Relaxed structures: BaAl2S2Se2

In BaAl2S2Se2, every Al atom was replaced by Ga or In. Each began in the structure of BaAl2S2Se2, and the atoms and the lattice relaxed within its symmetry.

BaGa2S2Se2 (Cccm), relaxed in PBEsol:
{"group": "Cccm", "cell": {"a": 6.14, "b": 11.138, "c": 10.915}, "sites": [["Ba", "4a", 0, 0, 0.25], ["Ga", "8l", 0.0059, 0.2609, 0.5], ["S", "8l", 0.2321, 0.0939, 0.5], ["Se", "8k", 0.25, 0.25, 0.1682]]}

BaIn2S2Se2 (Cccm), relaxed in PBEsol:
{"group": "Cccm", "cell": {"a": 6.648, "b": 11.107, "c": 11.002}, "sites": [["Ba", "4a", 0, 0, 0.25], ["In", "8l", 0.0035, 0.2717, 0.5], ["S", "8l", 0.2185, 0.0827, 0.5], ["Se", "8k", 0.25, 0.25, 0.1789]]}

BaGa2S2Se2 (Cccm), held on the lattice of BaAl2S2Se2, relaxed in r2SCAN:
{"group": "Cccm", "cell": {"a": 6.086, "b": 11.283, "c": 11.26}, "sites": [["Ba", "4a", 0, 0, 0.25], ["Ga", "8l", 0.006, 0.2599, 0.5], ["S", "8l", 0.2337, 0.0955, 0.5], ["Se", "8k", 0.25, 0.25, 0.1634]]}

BaGa2S2Se2 (Cccm), held on the lattice of BaAl2S2Se2, relaxed in PBEsol:
{"group": "Cccm", "cell": {"a": 6.063, "b": 11.139, "c": 10.983}, "sites": [["Ba", "4a", 0, 0, 0.25], ["Ga", "8l", 0.0057, 0.2606, 0.5], ["S", "8l", 0.2324, 0.093, 0.5], ["Se", "8k", 0.25, 0.25, 0.1682]]}
